Relaxed point defects in MgTe2Be2Se (P3m1)

Each is one defect in a periodic cell, named by the atoms that it adds and removes. Nearby atoms may have rearranged, and its site needn't be the most stable one. Unless it was free, the lattice is the bulk crystal's, which may come from another functional.

As in place of one Te atom (AsBe28Mg14Se14Te27, charge +1), relaxed in r2SCAN+rVV10:
84
Lattice="-8.0721 -6.9907 0 2.018 -10.486 0 -2.018 -3.4953 20.1232" pbc="T T T"
Mg -0.037 -0.128 0.086
Te -1.514 -3.066 2.617
As -8.182 -7.686 2.66
Te -4.056 -14.006 2.761
Te -5.88 -10.567 2.793
Te -1.999 -10.462 2.787
Te -4.127 -7.022 2.762
Te -0.095 -6.936 2.764
Be -6.207 -8.287 3.6
Be 0.141 -4.586 3.625
Be -3.921 -11.662 3.678
Be -2.09 -8.15 3.65
Be -6.132 -14.644 3.774
Be 0.014 -11.353 3.76
Be -4.466 -4.931 3.798
Te -6.065 -15.123 6.084
Te -4.018 -11.641 6.101
Te -0.02 -11.61 6.127
Te -6.073 -8.159 6.05
Te -2.036 -8.139 6.079
Te -4.05 -4.656 6.098
Te 0.007 -4.645 6.062
Be -6.055 -17.495 6.903
Be -4.045 -13.948 6.934
Be -6.061 -10.47 6.905
Be -2.038 -10.453 6.944
Be -4.065 -7.004 6.91
Be -0.036 -6.966 6.912
Be -2 -3.466 6.881
Te -6.059 -17.464 9.338
Te -6.066 -10.481 9.341
Te -4.055 -6.993 9.347
Te -0.019 -6.981 9.347
Te -2.028 -3.492 9.325
Te -4.051 -13.972 9.361
Te -2.03 -10.477 9.37
Be -6.063 -15.145 10.166
Be -8.072 -11.646 10.16
Be -4.043 -11.642 10.174
Be 0.002 -11.648 10.159
Be -6.062 -8.158 10.167
Be -2.025 -8.153 10.171
Be -4.039 -4.664 10.155
Te -6.057 -15.151 12.605
Te -8.068 -11.646 12.6
Te -4.037 -11.643 12.612
Te 0.002 -11.649 12.601
Te -6.06 -8.153 12.609
Te -2.021 -8.155 12.61
Te -4.038 -4.658 12.596
Be -8.078 -13.973 13.427
Be -4.05 -13.971 13.425
Be -6.062 -10.476 13.444
Be -2.02 -10.487 13.444
Be -4.048 -6.987 13.433
Be -2.021 -3.487 13.422
Be -6.067 -17.476 13.45
Se -8.063 -13.98 15.648
Se -4.054 -13.976 15.646
Se -2.006 -3.492 15.641
Se -6.074 -17.493 15.685
Se -6.057 -10.482 15.672
Se -2.008 -10.512 15.674
Se -4.041 -7.005 15.657
Mg -2.018 -15.14 16.52
Mg -6.054 -15.154 16.59
Mg -8.076 -11.658 16.591
Mg -4.041 -11.655 16.601
Mg -6.057 -8.155 16.61
Mg -2.004 -8.166 16.553
Mg -0.005 -11.682 16.653
Se -2.038 -15.112 19.061
Se -8.082 -11.657 19.147
Se -1.959 -8.182 19.112
Se -8.068 -18.746 19.233
Se -6.048 -15.161 19.153
Se -4.044 -11.653 19.169
Se -6.016 -8.141 19.186
Mg -6.064 -17.496 20.039
Mg -3.957 -6.942 19.963
Mg -8.05 -13.978 20.1
Mg -4.031 -13.994 20.086
Mg -6.074 -10.484 20.065
Mg -2.003 -10.501 20.058

As in place of one Te atom (AsBe64Mg32Se32Te63, charge -1), relaxed in r2SCAN+rVV10:
192
Lattice="16.1443 0 0 8.0721 13.9813 0 0 0 20.1232" pbc="T T T"
Te -0.001 -0.001 2.788
Te 4.035 0 2.789
Te 12.108 -0.001 2.789
Te 2.017 3.493 2.786
Te 6.053 3.493 2.79
Te 10.09 3.493 2.791
Te 14.125 3.494 2.787
Te 4.034 6.989 2.791
Te 8.071 6.99 2.791
Te 12.108 6.99 2.791
Te 16.144 6.989 2.789
Te 6.053 10.486 2.79
Te 10.09 10.486 2.791
Te 14.127 10.486 2.789
Te 18.161 10.485 2.789
Te 16.144 13.98 2.789
Be 4.033 2.331 3.618
Be 8.073 2.33 3.614
Be 12.112 2.33 3.618
Be 16.144 2.33 3.619
Be 6.054 5.825 3.614
Be 10.091 5.825 3.613
Be 14.128 5.822 3.617
Be 18.162 5.822 3.617
Be 8.072 9.322 3.614
Be 12.109 9.321 3.614
Be 16.145 9.319 3.614
Be 20.181 9.321 3.614
Be 10.089 12.819 3.617
Be 14.126 12.817 3.614
Be 18.164 12.817 3.614
Be 22.201 12.818 3.618
Te 4.032 2.334 6.071
Te 8.073 2.332 6.066
Te 12.114 2.334 6.071
Te 16.145 2.332 6.071
Te 6.055 5.827 6.066
Te 10.091 5.827 6.065
Te 14.127 5.821 6.069
Te 18.162 5.822 6.07
Te 8.073 9.324 6.066
Te 12.108 9.321 6.067
Te 16.144 9.319 6.066
Te 20.181 9.321 6.066
Te 10.086 12.821 6.07
Te 14.125 12.819 6.066
Te 18.164 12.818 6.066
Te 22.204 12.82 6.071
Be 4.033 0.002 6.887
Be 8.072 0 6.881
Be 12.11 0.002 6.887
Be 16.144 0.01 6.916
Be 6.051 3.494 6.886
Be 10.093 3.494 6.886
Be 14.133 3.492 6.917
Be 18.155 3.492 6.915
Be 8.072 6.992 6.882
Be 12.11 6.989 6.886
Be 16.143 6.988 6.888
Be 20.177 6.989 6.885
Be 10.09 10.49 6.886
Be 14.125 10.486 6.881
Be 18.161 10.486 6.881
Be 22.197 10.489 6.886
Te 4.038 0 9.334
Te 8.072 0.003 9.33
Te 6.051 3.494 9.335
Te 10.092 3.494 9.335
Te 4.034 6.988 9.334
Te 8.072 6.99 9.333
Te 12.11 6.989 9.335
Te 16.145 6.991 9.335
Te 6.054 10.489 9.335
Te 10.089 10.489 9.335
Te 14.122 10.484 9.331
Te 18.165 10.483 9.331
Te 20.178 13.979 9.334
Te 16.145 0.023 9.36
Te 14.146 3.483 9.361
Te 18.144 3.483 9.359
Be 8.072 2.336 10.148
Be 6.053 5.825 10.148
Be 10.093 5.825 10.148
Be 8.073 9.324 10.147
Be 12.104 9.319 10.148
Be 16.144 9.32 10.146
Be 20.186 9.318 10.148
Be 14.126 12.818 10.146
Be 18.164 12.816 10.146
Be 4.025 2.335 10.16
Be 12.12 2.333 10.157
Be 14.129 5.813 10.158
Be 18.161 5.812 10.158
Be 10.082 12.826 10.159
Be 22.209 12.826 10.158
Be 16.146 2.331 10.384
Te 4.005 2.336 12.601
Te 8.073 2.331 12.598
Te 12.14 2.334 12.598
As 16.146 2.334 12.613
Te 6.05 5.825 12.598
Te 10.096 5.825 12.598
Te 14.139 5.797 12.599
Te 18.149 5.8 12.6
Te 8.072 9.329 12.598
Te 12.108 9.324 12.599
Te 16.145 9.321 12.596
Te 20.179 9.323 12.599
Te 10.072 12.845 12.6
Te 14.125 12.819 12.596
Te 18.163 12.818 12.596
Te 22.215 12.845 12.6
Be 4.023 0.009 13.417
Be 12.118 0.007 13.418
Be 16.141 0.225 13.363
Be 14.316 3.382 13.363
Be 17.969 3.388 13.362
Be 6.028 3.484 13.427
Be 10.115 3.483 13.427
Be 8.071 6.992 13.43
Be 12.132 6.977 13.427
Be 16.141 6.977 13.418
Be 20.155 6.976 13.427
Be 10.087 10.517 13.427
Be 14.127 10.489 13.43
Be 18.158 10.488 13.431
Be 22.199 10.516 13.427
Be 16.143 13.979 13.43
Se 16.141 0.014 15.632
Se 14.136 3.487 15.632
Se 18.148 3.488 15.631
Se 4.037 0 15.655
Se 6.048 3.49 15.662
Se 10.093 3.489 15.663
Se 8.07 6.99 15.664
Se 12.113 6.99 15.662
Se 16.141 6.992 15.655
Se 20.17 6.988 15.663
Se 10.09 10.495 15.662
Se 14.126 10.488 15.663
Se 18.157 10.486 15.664
Se 22.193 10.491 15.662
Se 16.143 13.978 15.663
Se 20.176 13.978 15.655
Mg 4.007 2.337 16.585
Mg 8.07 2.331 16.599
Mg 12.133 2.334 16.585
Mg 16.142 2.331 16.58
Mg 6.046 5.822 16.596
Mg 10.094 5.822 16.596
Mg 14.131 5.799 16.585
Mg 18.15 5.799 16.585
Mg 8.071 9.328 16.596
Mg 12.105 9.321 16.599
Mg 16.141 9.314 16.603
Mg 20.179 9.319 16.6
Mg 10.071 12.839 16.585
Mg 14.119 12.821 16.604
Mg 18.166 12.818 16.604
Mg 22.215 12.835 16.586
Se 4.035 2.332 19.152
Se 8.071 2.333 19.16
Se 12.107 2.331 19.153
Se 16.143 2.332 19.157
Se 6.053 5.827 19.158
Se 10.088 5.826 19.157
Se 14.124 5.826 19.152
Se 18.161 5.827 19.153
Se 8.071 9.321 19.157
Se 12.105 9.321 19.16
Se 16.143 9.321 19.163
Se 20.181 9.321 19.161
Se 10.089 12.818 19.152
Se 14.124 12.818 19.163
Se 18.162 12.817 19.163
Se 22.197 12.816 19.153
Mg 4.03 0.004 20.116
Mg 8.071 0.002 20.118
Mg 12.112 0.003 20.116
Mg 16.143 0.004 20.111
Mg 6.049 3.495 20.116
Mg 10.093 3.495 20.117
Mg 14.127 3.494 20.111
Mg 18.158 3.495 20.11
Mg 8.071 6.992 20.117
Mg 12.109 6.989 20.116
Mg 16.142 6.986 20.116
Mg 20.176 6.988 20.117
Mg 10.088 10.491 20.116
Mg 14.124 10.486 20.118
Mg 18.162 10.486 20.118
Mg 22.198 10.49 20.117

As in place of one Te atom (AsBe64Mg32Se32Te63, atomic moments summing to 0.7 μB), relaxed in r2SCAN+rVV10:
192
Lattice="16.1443 0 0 8.0721 13.9813 0 0 0 20.1232" pbc="T T T"
Te 0 0.001 2.787
Te 4.035 0 2.787
Te 12.11 -0.001 2.789
Te 2.015 3.492 2.787
Te 6.052 3.492 2.791
Te 10.091 3.492 2.79
Te 14.127 3.492 2.786
Te 8.07 6.988 2.789
Te 12.108 6.987 2.789
Te 16.143 6.986 2.788
Te 20.177 6.987 2.79
Te 6.053 10.486 2.79
Te 10.089 10.486 2.791
Te 14.125 10.484 2.789
Te 18.162 10.484 2.789
Te 16.144 13.98 2.79
Be 4.03 2.33 3.611
Be 8.072 2.33 3.607
Be 12.111 2.331 3.61
Be 16.143 2.33 3.614
Be 6.051 5.824 3.606
Be 10.089 5.824 3.606
Be 14.125 5.821 3.608
Be 18.159 5.82 3.61
Be 8.071 9.321 3.605
Be 12.107 9.319 3.605
Be 16.143 9.318 3.605
Be 20.18 9.32 3.607
Be 10.088 12.819 3.61
Be 14.124 12.817 3.606
Be 18.164 12.816 3.606
Be 22.201 12.819 3.61
Te 4.032 2.334 6.068
Te 8.07 2.334 6.064
Te 12.114 2.336 6.066
Te 16.145 2.332 6.068
Te 6.054 5.827 6.062
Te 10.091 5.827 6.062
Te 14.126 5.825 6.063
Te 18.16 5.824 6.067
Te 8.074 9.325 6.061
Te 12.108 9.324 6.061
Te 16.145 9.319 6.061
Te 20.182 9.322 6.063
Te 10.088 12.822 6.065
Te 14.126 12.82 6.061
Te 18.167 12.82 6.062
Te 22.202 12.822 6.066
Be 0.004 0.009 6.907
Be 4.037 0.002 6.882
Be 8.075 0.002 6.873
Be 12.114 0.005 6.882
Be 6.051 3.497 6.882
Be 10.094 3.496 6.878
Be 14.137 3.497 6.905
Be 18.156 3.494 6.908
Be 4.035 6.99 6.877
Be 8.074 6.993 6.874
Be 12.111 6.993 6.877
Be 16.143 6.99 6.881
Be 6.058 10.49 6.878
Be 10.093 10.491 6.878
Be 14.128 10.488 6.872
Be 18.163 10.487 6.871
Te 8.073 0.001 9.325
Te 6.048 3.49 9.335
Te 10.09 3.495 9.331
Te 8.064 6.988 9.327
Te 12.102 6.985 9.329
Te 16.143 6.987 9.329
Te 20.175 6.985 9.33
Te 6.05 10.479 9.331
Te 10.089 10.479 9.33
Te 14.123 10.481 9.325
Te 18.163 10.481 9.323
Te 12.109 13.972 9.332
Te 20.176 13.976 9.332
Te 16.145 0.013 9.355
Te 14.142 3.486 9.353
Te 18.14 3.481 9.358
Be 8.069 2.326 10.148
Be 10.082 5.823 10.149
Be 8.067 9.319 10.15
Be 12.103 9.313 10.149
Be 16.139 9.315 10.146
Be 14.125 12.809 10.147
Be 18.157 12.809 10.148
Be 4.014 2.32 10.155
Be 12.113 2.326 10.156
Be 6.044 5.82 10.15
Be 14.117 5.814 10.16
Be 18.147 5.81 10.163
Be 20.172 9.315 10.152
Be 10.075 12.812 10.156
Be 22.198 12.816 10.157
Be 16.126 2.316 10.369
Te 3.995 2.323 12.592
Te 8.076 2.325 12.594
Te 12.15 2.332 12.59
As 16.128 2.317 12.591
Te 6.044 5.82 12.597
Te 10.096 5.827 12.597
Te 14.146 5.8 12.596
Te 18.135 5.784 12.596
Te 8.069 9.321 12.597
Te 12.11 9.322 12.598
Te 16.152 9.327 12.593
Te 20.184 9.318 12.598
Te 10.077 12.833 12.596
Te 14.129 12.815 12.594
Te 18.175 12.825 12.594
Te 22.228 12.85 12.59
Be 4.039 0.002 13.428
Be 12.142 0.013 13.429
Be 16.191 0.213 13.388
Be 14.338 3.418 13.385
Be 17.992 3.389 13.398
Be 6.037 3.49 13.439
Be 10.127 3.497 13.435
Be 8.076 6.989 13.436
Be 12.141 6.979 13.43
Be 16.153 6.987 13.424
Be 20.164 6.971 13.436
Be 6.074 10.517 13.435
Be 10.095 10.506 13.434
Be 14.135 10.485 13.433
Be 18.174 10.492 13.434
Be 16.153 13.98 13.436
Se 0.008 0.009 15.63
Se 14.147 3.484 15.631
Se 18.148 3.479 15.635
Se 6.048 3.487 15.663
Se 10.096 3.487 15.661
Se 8.071 6.987 15.66
Se 12.112 6.986 15.658
Se 16.142 6.986 15.652
Se 20.174 6.984 15.659
Se 6.054 10.485 15.659
Se 10.094 10.488 15.66
Se 14.131 10.481 15.658
Se 18.159 10.48 15.658
Se 12.119 13.971 15.656
Se 16.15 13.974 15.661
Se 20.182 13.975 15.656
Mg 4.013 2.325 16.595
Mg 8.073 2.326 16.604
Mg 12.136 2.331 16.589
Mg 16.142 2.319 16.601
Mg 6.049 5.82 16.603
Mg 10.093 5.82 16.602
Mg 14.129 5.798 16.59
Mg 18.151 5.798 16.588
Mg 8.075 9.323 16.601
Mg 12.109 9.316 16.604
Mg 16.144 9.307 16.607
Mg 20.18 9.317 16.603
Mg 10.08 12.83 16.594
Mg 14.13 12.81 16.609
Mg 18.17 12.811 16.608
Mg 22.219 12.829 16.587
Se 12.111 2.329 19.15
Se 18.164 5.82 19.149
Se 22.204 12.816 19.148
Se 4.036 2.329 19.153
Se 8.073 2.33 19.158
Se 16.146 2.327 19.165
Se 6.055 5.824 19.157
Se 10.09 5.823 19.157
Se 14.126 5.82 19.151
Se 8.074 9.32 19.157
Se 12.108 9.319 19.159
Se 16.146 9.316 19.162
Se 20.184 9.318 19.158
Se 10.092 12.817 19.154
Se 14.127 12.816 19.163
Se 18.167 12.815 19.162
Mg 0.002 -0.001 20.118
Mg 4.034 0.001 20.117
Mg 8.075 -0.001 20.118
Mg 12.118 0 20.115
Mg 2.018 3.492 20.117
Mg 6.052 3.493 20.117
Mg 10.096 3.491 20.116
Mg 14.128 3.492 20.117
Mg 4.033 6.986 20.115
Mg 8.073 6.99 20.116
Mg 12.112 6.986 20.115
Mg 16.145 6.98 20.113
Mg 6.057 10.49 20.115
Mg 10.091 10.489 20.117
Mg 14.127 10.483 20.117
Mg 18.165 10.483 20.116
